Relaxed structures from a DFT study of a single Co adatom on Co(0001) with Zr in a quarter of its top layer

They can include metastable forms and reference structures, such as a clean host or a free molecule. Learned potentials proposed many of the starting structures, and made any amorphous part.

A clean slab (Co60Zr4, net moment 102.9 μB), relaxed in r2SCAN+rVV10 with the first 32 atoms held:
64
Lattice="9.8556 0 0 4.9278 8.5352 0 0 0 21.5" pbc="T T F"
Co 0 0 2
Co 2.464 0 2
Co 4.928 0 2
Co 7.392 0 2
Co 1.232 2.134 2
Co 3.696 2.134 2
Co 6.16 2.134 2
Co 8.624 2.134 2
Co 2.464 4.268 2
Co 4.928 4.268 2
Co 7.392 4.268 2
Co 9.856 4.268 2
Co 3.696 6.401 2
Co 6.16 6.401 2
Co 8.624 6.401 2
Co 11.088 6.401 2
Co 2.464 1.423 4.003
Co 4.928 1.423 4.003
Co 7.392 1.423 4.003
Co 9.856 1.423 4.003
Co 3.696 3.556 4.003
Co 6.16 3.556 4.003
Co 8.624 3.556 4.003
Co 11.088 3.556 4.003
Co 4.928 5.69 4.003
Co 7.392 5.69 4.003
Co 9.856 5.69 4.003
Co 12.319 5.69 4.003
Co 6.16 7.824 4.003
Co 8.624 7.824 4.003
Co 11.088 7.824 4.003
Co 13.551 7.824 4.003
Co 0 0 6.002
Co 4.928 0 6.002
Co 2.464 4.268 6.002
Co 7.392 4.268 6.002
Co 2.464 0.028 6.06
Co 7.392 0.028 6.06
Co 1.257 2.119 6.06
Co 3.671 2.119 6.06
Co 6.184 2.119 6.06
Co 8.599 2.119 6.06
Co 4.928 4.296 6.06
Co 9.856 4.296 6.06
Co 3.72 6.387 6.06
Co 6.135 6.387 6.06
Co 8.648 6.387 6.06
Co 11.063 6.387 6.06
Co 4.928 1.439 7.979
Co 9.856 1.439 7.979
Co 3.71 3.548 7.979
Co 6.146 3.548 7.979
Co 8.638 3.548 7.979
Co 11.073 3.548 7.979
Co 7.392 5.706 7.979
Co 12.319 5.706 7.979
Co 6.174 7.816 7.979
Co 8.61 7.816 7.979
Co 11.102 7.816 7.979
Co 13.537 7.816 7.979
Zr 2.464 1.423 8.858
Zr 7.392 1.423 8.858
Zr 4.928 5.69 8.858
Zr 9.856 5.69 8.858

A clean slab (Co60Zr4, net moment 96.1 μB), relaxed in RPBE with the first 32 atoms held:
64
Lattice="10.0624 0 0 5.0312 8.7143 0 0 0 21.9511" pbc="T T F"
Co 0 0 2.042
Co 2.516 0 2.042
Co 5.031 0 2.042
Co 7.547 0 2.042
Co 1.258 2.179 2.042
Co 3.773 2.179 2.042
Co 6.289 2.179 2.042
Co 8.805 2.179 2.042
Co 2.516 4.357 2.042
Co 5.031 4.357 2.042
Co 7.547 4.357 2.042
Co 10.062 4.357 2.042
Co 3.773 6.536 2.042
Co 6.289 6.536 2.042
Co 8.805 6.536 2.042
Co 11.32 6.536 2.042
Co 2.516 1.452 4.087
Co 5.031 1.452 4.087
Co 7.547 1.452 4.087
Co 10.062 1.452 4.087
Co 3.773 3.631 4.087
Co 6.289 3.631 4.087
Co 8.805 3.631 4.087
Co 11.32 3.631 4.087
Co 5.031 5.809 4.087
Co 7.547 5.809 4.087
Co 10.062 5.809 4.087
Co 12.578 5.809 4.087
Co 6.289 7.988 4.087
Co 8.805 7.988 4.087
Co 11.32 7.988 4.087
Co 13.836 7.988 4.087
Co 0 0 6.132
Co 5.031 0 6.132
Co 2.516 4.357 6.132
Co 7.547 4.357 6.132
Co 2.516 0.013 6.152
Co 7.547 0.013 6.152
Co 1.269 2.172 6.152
Co 3.762 2.172 6.152
Co 6.3 2.172 6.152
Co 8.793 2.172 6.152
Co 5.031 4.37 6.152
Co 10.062 4.37 6.152
Co 3.785 6.529 6.152
Co 6.278 6.529 6.152
Co 8.816 6.529 6.152
Co 11.309 6.529 6.152
Co 5.031 1.452 8.106
Co 10.062 1.452 8.106
Co 3.773 3.631 8.106
Co 6.29 3.631 8.106
Co 8.804 3.631 8.106
Co 11.321 3.631 8.106
Co 7.547 5.809 8.106
Co 12.578 5.809 8.106
Co 6.288 7.988 8.106
Co 8.805 7.988 8.106
Co 11.319 7.988 8.106
Co 13.836 7.988 8.106
Zr 2.516 1.452 8.773
Zr 7.547 1.452 8.773
Zr 5.031 5.809 8.773
Zr 10.062 5.809 8.773
